Relaxed structures: amorphous Al86Hf7Si7 oxide

A learned potential made each cell by melting and quenching, and DFT then relaxed it at 0 K.

A cell of the glass, with its volume free (Al34Hf3O63Si3), relaxed in r2SCAN+rVV10:
103
Lattice="10.2 0 0 0 10.2 0 0 0 10.2" pbc="T T T"
Al 9.532 0.2 0.092
Al 2.81 4.507 0.23
O 1.523 2.954 0.419
O 3.189 8.336 0.373
O 4.002 5.785 0.463
O 9.414 4.201 0.913
O 0.927 10.167 0.912
O 8.415 1.618 1.046
O 8.355 9.295 0.984
O 1.35 5.218 1.134
Al 6.679 0.993 1.194
Al 3.672 9.81 1.201
Al 7.722 4.707 1.424
O 5.474 2.396 1.454
O 0.565 7.619 1.529
O 8.104 6.626 1.613
O 2.996 1.42 1.684
O 5.45 9.888 1.668
Al 0.695 3.6 1.926
O 3.408 3.922 1.992
O 6.131 5.193 2.06
Al 4.284 5.606 2.296
Si 4.097 2.498 2.398
O 0.229 2.03 2.584
O 4.971 7.353 2.632
Hf 9.288 8.366 2.649
Al 1.381 0.48 2.702
Al 1.16 6.22 2.676
Al 6.642 6.851 2.727
O 2.77 9.344 2.757
Al 8.63 1.964 2.948
O 7.822 3.586 2.884
O 7.1 0.831 3.022
O 2.8 6.429 3.22
Si 6.113 9.727 3.217
O 7.219 8.499 3.338
O 0.766 4.482 3.514
O 10.069 9.899 3.581
Al 3.68 8.054 3.668
Al 6.45 4.344 3.83
O 4.286 1.972 3.869
O 4.715 4.788 3.909
O 0.058 7.006 3.901
O 4.882 9.63 4.246
O 7.072 6.014 4.287
O 1.832 0.999 4.428
O 8.887 1.76 4.729
Al 3.539 0.763 5.025
Al 3.754 5.506 5.147
Al 0.203 0.874 5.156
O 6.58 3.344 5.296
Al 0.8 4.029 5.263
O 3.923 7.26 5.292
Al 10.103 6.831 5.616
O 2.376 4.592 5.848
Al 7.105 6.843 5.813
Al 7.728 2.191 5.955
O 8.652 7.732 5.976
O 9.848 5.154 6.115
O 0.559 2.508 6.24
O 6.256 8.285 6.222
O 3.144 9.567 6.16
O 4.72 4.902 6.532
O 9.812 9.961 6.498
O 7.112 0.688 6.619
O 3.704 1.703 6.597
Al 7.94 9.267 6.591
Al 4.46 8.365 6.653
O 1.066 7.382 6.805
Al 6.321 4.171 6.873
O 7.256 5.653 7.074
O 8.037 3.28 7.325
Hf 3.558 3.496 7.442
Al 8.811 4.896 7.617
Al 0.519 8.92 7.635
Al 3.207 0.235 7.841
O 4.831 9.654 7.939
Al 0.427 2.432 8
Al 2.194 6.498 7.953
O 3.81 7.207 8.018
O 5.5 3.204 8.075
Al 6.333 0.216 8.203
O 7.581 9.158 8.344
O 2.047 1.891 8.459
O 1.916 9.382 8.503
O 2.412 4.809 8.585
O 10.025 3.991 8.706
O 9.531 1.519 9.053
O 8.894 6.112 9.064
O 9.867 8.866 9.248
O 1.229 6.835 9.367
O 6.391 1.22 9.628
O 3.565 0.565 9.795
Al 5.669 2.894 9.812
O 3.825 3.09 9.761
Al 4.346 7.27 9.757
Hf 7.947 7.77 9.8
Al 8.757 2.915 9.925
Al 0.175 5.455 9.91
O 6.053 7.519 9.929
Si 2.649 1.878 10.093
O 7.198 3.812 10.107
Al 1.38 8.473 10.198

A cell of the glass, with its volume free (Al34Hf2O61Si3), relaxed in r2SCAN+rVV10:
100
Lattice="10.1798 0 0 0 10.1798 0 0 0 10.1798" pbc="T T T"
O 3.446 2.017 0.074
O 7.697 7.019 0.144
O 5.331 0.435 0.209
Al 0.949 9.78 0.339
Al 7.105 0.526 0.398
Al 8.739 3.392 0.464
Al 4.43 3.588 0.458
O 2.684 4.255 0.678
O 2.535 9.103 0.812
Al 1.778 2.597 0.87
O 0.114 6.315 0.958
Al 6.588 6.012 1.063
O 7.524 4.479 1.284
O 0.079 3.22 1.44
O 4.989 5.135 1.372
O 4.743 7.918 1.371
Al 4.15 1.184 1.533
O 5.248 2.617 1.845
O 0.154 9.883 1.899
O 2.411 6.584 2.127
O 7.09 9.969 2.059
O 2.555 1.754 2.237
Al 3.211 8.374 2.27
Al 6.677 3.435 2.438
Al 5.984 8.607 2.483
O 6.763 6.927 2.612
O 4.358 9.968 2.578
O 8.042 2.325 2.691
Al 3.709 5.354 2.671
Al 0.582 6.34 2.654
Al 9.654 3.14 3.245
Si 10.177 9.486 3.43
Al 7.469 0.822 3.499
O 2.886 4.123 3.491
O 0.244 7.831 3.545
O 0.075 4.916 3.606
O 0.714 2.11 3.938
Al 2.467 2.483 3.885
O 6.762 4.318 3.98
O 2.938 8.504 4.031
O 8.866 0.006 4.124
O 4.613 6.014 4.104
Al 6.413 6.045 4.09
O 5.765 8.88 4.225
Al 4.095 9.874 4.324
O 3.676 1.435 4.669
O 0.97 9.874 4.723
O 6.461 1.52 4.795
O 8.853 2.858 5.004
Al 0.881 4.866 5.233
O 1.946 6.301 5.193
Al 1.461 8.117 5.184
Al 7.099 3.192 5.399
O 7.199 6.816 5.436
Al 3.649 6.018 5.624
Hf 10.036 1.298 5.688
O 1.82 3.463 5.775
Al 5.813 8.335 5.887
Al 5 1.565 6.016
O 4.489 9.834 6.096
O 5.373 3.348 6.187
O 10.08 7.869 6.214
O 9.697 5.216 6.331
Al 8.727 6.769 6.334
O 4.649 7.183 6.481
O 8.577 0.547 6.788
O 2.171 8.519 6.84
Al 2.934 3.459 7.143
O 7.522 3.845 7.054
O 6.979 8.796 7.068
O 1.366 0.837 7.214
O 3.607 5.097 7.194
Al 2.977 10.081 7.158
O 3.688 1.816 7.308
O 9.858 2.518 7.584
Al 9.133 4.099 7.593
Si 7.354 0.092 7.669
O 6.063 1.076 7.656
Al 5.939 4.03 7.795
Al 0.748 7.979 7.804
O 8.455 6.923 8.056
Al 4.6 6.599 8.179
Si 0.977 1.949 8.366
O 1.861 3.295 8.544
O 5.924 5.565 8.606
O 0.722 6.357 8.635
Al 7.164 7.892 8.822
O 3.591 9.961 8.759
Al 4.589 1.349 8.918
O 5.444 8.025 8.968
O 5.228 3.127 9.118
O 0.33 8.873 9.211
O 7.637 9.669 9.206
O 9.12 4.523 9.311
O 3.29 7.058 9.342
Al 9.239 6.32 9.595
O 0.932 1.332 9.891
Al 4.114 8.712 9.922
O 7.921 1.968 10.173
Hf 1.92 5.971 10.174

A cell of the glass, with its volume free (Al34Hf3O61Si2), relaxed in r2SCAN+rVV10:
100
Lattice="10.2793 0 0 0 10.2793 0 0 0 10.2793" pbc="T T T"
O 2.666 3.089 0.04
O 2.963 5.857 0.09
Al 4.229 2.262 0.158
O 3.559 0.495 0.262
Al 4.047 7.224 0.288
Hf 8.218 8.391 0.27
Al 1.019 8.608 0.537
O 0.495 6.842 0.59
O 7.843 2.087 0.842
O 0.211 2.553 0.983
Al 6.322 5.923 1.08
O 2.718 8.031 1.239
O 6.643 4.256 1.312
O 7.819 6.735 1.366
O 7.117 9.585 1.448
O 9.601 4.919 1.501
O 5.228 2.072 1.59
Al 1.855 2.985 1.644
Al 1.939 6.244 1.613
O 5.104 7.059 1.802
O 1.164 9.82 1.85
Al 2.872 10.176 1.842
O 9.436 8.359 2.223
Al 9.588 3.377 2.333
O 2.537 4.616 2.291
Al 9.491 6.569 2.32
O 2.762 1.637 2.399
Al 6.765 2.73 2.381
O 4.297 9.813 2.802
Si 7.479 9.884 2.99
O 0.97 6.48 3.112
Al 5.131 8.3 3.067
O 0.82 3.163 3.244
Al 0.163 9.398 3.318
O 8.302 2.875 3.357
O 6.648 0.948 3.486
O 8.913 0.11 3.632
Hf 4.481 1.624 3.578
O 6.85 8.478 3.746
O 5.631 3.267 3.802
Al 2.2 4.441 4.04
O 8.892 6.319 4.049
O 1.48 0.152 4.276
Al 1.229 1.869 4.387
O 2.789 2.744 4.731
Al 7.45 6.99 4.742
O 4.494 7.849 4.651
Al 8.298 1.607 4.78
Al 0.257 6.545 4.845
O 6.188 5.739 4.874
O 0.362 8.35 4.852
O 1.017 4.948 5.228
O 3.544 5.058 5.195
O 4.616 0.57 5.306
O 10.009 1.858 5.328
Al 6.118 3.971 5.395
Al 4.63 6.356 5.56
Al 4.303 9.209 5.82
Al 1.378 9.478 5.797
O 7.332 2.767 5.861
O 7.573 0.416 6.124
O 4.881 2.999 6.383
Al 3.235 3.626 6.392
O 7.735 7.568 6.374
O 2.798 8.782 6.476
O 10.251 6.385 6.699
O 1.019 0.41 7.013
Hf 5.812 1.288 6.953
Al 0.553 4.708 7.005
O 5.678 9.225 6.968
Al 0.239 2.056 7.055
O 1.655 3.172 7.072
O 9.496 3.594 7.09
Al 7.623 9.237 7.06
O 4.948 6.653 7.259
O 6.626 4.69 7.357
O 9.384 9.004 7.54
Al 7.855 3.459 7.555
Al 9.078 7.259 7.551
O 3.502 4.633 7.923
O 4.15 0.759 8.171
Al 5.199 5.056 8.343
Al 5.599 7.93 8.281
O 7.013 2.104 8.445
Al 0.22 10.036 8.491
O 9.888 1.445 8.683
O 7.113 8.716 8.832
O 0.774 4.892 8.898
Si 3.406 9.958 9.122
O 8.784 6.688 9.162
O 1.838 9.438 9.228
Al 2.45 4.543 9.312
O 4.274 8.545 9.328
O 5.2 3.515 9.535
O 8.5 3.905 9.454
O 5.572 6.342 9.702
Al 9.69 5.395 9.978
Al 9.262 2.286 10.06
Al 6.875 3.188 10.068
O 9.85 9.369 10.052

A cell of the glass, with its volume free (Al34Hf3O63Si3), relaxed in r2SCAN+rVV10:
103
Lattice="10.4424 0 0 0 10.4424 0 0 0 10.4424" pbc="T T T"
O 3.807 1.048 0.151
Al 3.607 2.852 0.3
Al 5.444 0.66 0.433
O 1.76 2.172 0.474
O 4.928 6.922 0.518
O 9.475 1.213 0.577
Al 6.786 3.279 0.605
Al 9.918 9.89 0.7
Al 6.679 6.182 0.802
O 0.437 4.994 0.869
Al 2.271 0.342 1.046
O 3.114 9.095 1.237
Al 3.381 7.352 1.319
O 5.296 2.949 1.386
O 3.362 4.332 1.356
O 8.486 6.265 1.441
O 8.319 3.468 1.559
O 8.61 9.288 1.82
O 5.508 10.093 1.837
Al 9.382 4.834 1.854
O 0.731 10.044 1.956
Al 8.96 1.913 2.096
Al 1.84 4.753 2.061
O 6.168 5.409 2.341
O 2.252 6.453 2.413
Al 8.725 7.688 2.418
Al 4.741 4.288 2.6
O 3.008 0.767 2.805
O 4.471 7.756 2.943
Al 3.902 9.571 2.871
O 7.846 1.03 3.146
O 7.191 7.733 3.27
Hf 6.816 9.763 3.276
O 1.938 3.607 3.397
O 10.177 4.878 3.436
O 10.182 7.676 3.411
Al 0.785 9.188 3.444
O 9.961 2.164 3.472
Al 5.772 6.636 3.716
O 4.692 3.041 3.855
O 2.408 8.694 3.925
Al 2.938 2.138 3.975
O 4.315 5.558 3.967
Al 3.135 6.905 3.996
O 5.053 9.846 4.344
Al 0.47 3.307 4.447
Al 9.059 0.818 4.538
Al 0.1 6.254 4.495
O 0.066 10.154 4.732
O 7.961 9.766 5.048
O 1.535 2.069 5.189
O 1.642 6.712 5.177
O 3.96 1.558 5.415
Si 5.083 2.758 5.445
O 6.391 6.958 5.476
O 9.234 6.457 5.634
Al 4.07 10.327 5.741
O 6.578 2.376 5.881
O 3.88 7.684 5.863
Al 2.223 8.253 5.941
Al 0.928 0.67 6.017
O 9.343 1.744 5.972
O 0.308 4.443 5.97
Hf 8.099 8.072 6.074
O 2.369 9.992 6.06
O 4.374 3.864 6.354
Al 5.27 7.227 6.833
Al 8.047 2.296 7.004
Al 9.38 5.322 7.039
O 8.065 4.107 7.331
O 4.795 10.415 7.269
Al 1.418 4.468 7.378
O 6.577 8.567 7.498
O 9.422 8.615 7.491
O 0.586 0.351 7.701
O 2.835 5.581 7.786
O 5.575 5.729 7.831
O 1.709 8.032 7.759
O 7.307 0.777 7.937
Al 4.302 4.462 7.933
O 8.263 6.479 8.012
Si 6.133 10.116 7.984
O 1.691 2.97 8.12
Al 7.13 5.185 8.389
O 0.232 5.389 8.367
Si 2.788 7.067 8.543
O 4.259 7.759 8.487
Al 0.395 9.206 8.516
O 9.181 2.222 8.678
Al 8.568 7.972 9.07
Hf 0.662 1.758 9.227
O 4.352 3.518 9.313
Al 8.279 0.974 9.538
O 8.809 9.722 9.637
O 5.782 9.822 9.586
Al 5.468 8.083 9.783
O 10.171 7.701 9.872
Al 0.551 6.159 9.96
O 7.113 7.506 10.045
O 0.995 10.149 9.992
O 6.945 4.766 10.097
O 2.276 6.782 10.066
O 6.897 1.614 10.439

A cell of the glass, with its volume free (Al34Hf3O63Si3), relaxed in r2SCAN+rVV10:
103
Lattice="10.522 0 0 0 10.522 0 0 0 10.522" pbc="T T T"
O 1.92 3.727 0.076
O 3.882 9.87 0.212
Al 10.161 10.111 0.174
Al 5.462 5.925 0.342
O 8.533 3.539 0.426
O 1.297 0.389 0.549
O 5.428 7.647 0.487
O 6.351 0.319 0.646
O 9.204 1.189 0.61
O 1.638 6.174 0.693
O 8.496 9.433 0.726
Al 4.622 0.872 0.846
Al 3.817 3.51 0.84
O 8.798 6.626 0.779
Al 7.849 5.085 0.986
Al 0.826 7.518 1.511
O 5.12 2.501 1.617
Al 1.399 4.662 1.647
Al 9.239 2.619 1.747
O 6.175 5.199 1.76
Si 2.168 10.169 1.805
Al 7.662 0.202 1.86
O 2.148 8.583 1.938
Al 8.347 7.96 1.98
O 3.4 0.587 2.332
O 0.177 3.487 2.291
O 3.018 4.356 2.299
O 10.057 8.329 2.599
O 8.388 4.65 2.713
O 8.233 1.621 2.815
O 0.677 5.89 2.885
O 7.526 9.362 2.936
O 1.233 0.072 3.224
O 7.31 6.995 3.249
Al 5.295 2.265 3.33
Al 6.703 5.216 3.507
Al 9.882 4.583 3.57
O 6.484 3.382 3.94
Al 0.04 9.421 3.933
O 5.854 0.774 3.982
Al 2.587 1.15 4.034
O 3.709 2.611 3.982
Al 3.463 4.357 4.011
Al 7.078 8.405 4.316
Al 7.836 2.376 4.371
O 4.892 5.254 4.471
Al 1.011 6.418 4.536
O 9.454 3.153 4.651
O 9.352 10.215 4.836
O 2.215 5.21 5.033
O 10.014 5.68 5.038
O 0.838 8.129 4.964
O 1.623 2.003 5.265
O 7.229 5.316 5.304
Al 5.156 0.061 5.42
O 3.409 0.285 5.351
O 5.864 8.957 5.516
O 8.11 7.856 5.685
Al 0.112 2.567 5.797
O 7.538 1.672 5.947
Al 8.602 6.192 5.881
Al 5.641 4.983 6.07
Al 8.667 0.319 6.266
O 3.637 3.384 6.541
O 2.711 7.764 6.555
Si 1.229 8.377 6.616
Al 3.254 1.621 6.671
Al 2.304 4.442 6.663
O 5.07 1.123 6.932
O 9.905 1.427 6.888
O 0.672 3.853 6.919
O 1.097 9.908 6.914
O 5.316 6.483 7.137
Al 6.499 2.056 7.349
Hf 6.857 8.041 7.304
O 7.612 9.962 7.344
O 6.248 3.842 7.353
O 0.16 7.538 7.506
O 8.194 6.146 7.607
Al 3.667 6.916 7.686
Al 0.498 0.616 7.968
O 2.69 5.466 8.034
O 2.137 1.414 8.16
O 8.737 3.658 8.389
Al 7.388 4.758 8.365
Al 10.443 3.931 8.482
O 5.656 9.14 8.85
O 7.351 1.567 8.875
O 8.005 8.144 8.997
O 9.757 10.386 9.012
O 0.286 5.418 9.248
O 0.149 2.352 9.32
Hf 9.747 7.163 9.271
O 3.522 7.63 9.251
Hf 7.452 10.081 9.471
Al 8.811 2.312 9.655
Al 2.318 5.403 9.789
Al 1.901 1.971 9.907
O 6.85 5.341 9.893
Si 4.569 8.603 10.027
O 3.597 1.978 10.39
O 4.061 5.004 10.377
O 0.24 8.372 10.508

A cell of the glass, with its volume free (Al34Hf2O61Si3), relaxed in r2SCAN+rVV10:
100
Lattice="10.2436 0 0 0 10.2436 0 0 0 10.2436" pbc="T T T"
Al 4.845 0.083 0.011
Al 3.463 7.726 0.032
O 3.307 0.901 0.178
Al 8.629 2.317 0.189
O 0.707 9.974 0.151
O 7.216 8.224 0.254
Al 1.566 1.278 0.491
O 4.379 6.319 0.503
O 0.436 7.147 0.644
O 1.205 4.379 0.665
O 10.191 2.141 0.927
O 7.19 2.566 1.029
Si 2.701 3.899 1.053
Al 1.031 8.603 1.32
O 2.854 8.409 1.533
O 5.398 9.714 1.584
O 2.25 2.493 1.802
Al 6.938 8.67 1.927
O 9.121 4.59 2.087
O 5.973 4.696 2.115
Si 6.281 3.131 2.23
Al 0.191 3.472 2.204
O 3.286 4.803 2.212
O 4.947 2.228 2.287
Al 4.767 5.938 2.309
Al 4.012 9.284 2.629
O 5.773 7.429 2.746
O 8.253 7.568 2.672
O 0.352 9.206 2.784
O 7.934 10.029 2.944
O 2.826 0.322 3.058
Al 3.447 1.982 3.061
Al 8.896 5.957 3.054
O 9.928 2.179 3.476
Al 8.335 1.383 3.609
O 7.148 2.76 3.605
O 1.119 4.196 3.597
Al 9.079 8.732 3.77
Al 2.733 4.813 4.008
O 3.984 6.12 3.963
Al 1.459 9.612 4.158
Al 6.615 7.08 4.314
O 2.086 7.929 4.298
O 4.486 9.026 4.321
O 3.398 3.172 4.394
O 7.641 5.637 4.388
O 9.955 6.714 4.39
Al 0.351 3.16 4.848
Al 3.794 7.511 5.08
O 10.005 9.591 5.078
O 7.593 8.34 5.163
O 8.325 1.511 5.39
O 2.348 0.182 5.494
O 5.096 1.459 5.54
O 9.351 4.17 5.533
Al 4.155 0.026 5.578
Hf 7.446 3.454 5.611
Al 1.255 7.003 5.594
O 2.179 5.363 5.694
Al 9.006 5.933 5.768
O 5.537 7.015 5.8
Al 4.37 2.968 5.858
O 5.56 4.25 5.979
O 1.097 2.478 6.207
Al 8.971 0.137 6.272
O 2.781 7.761 6.572
Al 6.485 8.602 6.634
O 10.215 6.792 6.848
Al 1.542 0.979 6.887
O 7.686 5.302 6.87
O 4.865 9.295 6.853
Al 5.834 5.728 7.13
O 7.465 10.051 7.205
Al 2.692 4.785 7.297
O 3.479 3.124 7.392
O 10.241 0.317 7.536
O 7.382 2.798 7.566
O 2.888 0.396 7.888
O 4.104 5.69 7.942
Al 3.396 8.857 7.877
O 6.745 7.453 7.984
Al 6.969 1.208 8.218
O 1.308 4.986 8.391
Al 7.892 4.501 8.488
Al 3.487 1.892 8.831
O 9.2 8.413 8.833
O 6.243 4.875 8.874
O 5.381 1.248 9.002
Hf 0.426 6.818 8.957
O 2.207 7.829 9.025
Al 9.687 10.063 9.137
O 1.626 2.23 9.17
O 8.616 6.074 9.234
Si 7.828 7.529 9.212
O 9.167 3.557 9.264
Al 0.659 3.663 9.36
O 4.452 8.839 9.384
O 8.301 0.884 9.456
Al 4.696 5.089 9.523
O 3.725 3.689 10.041
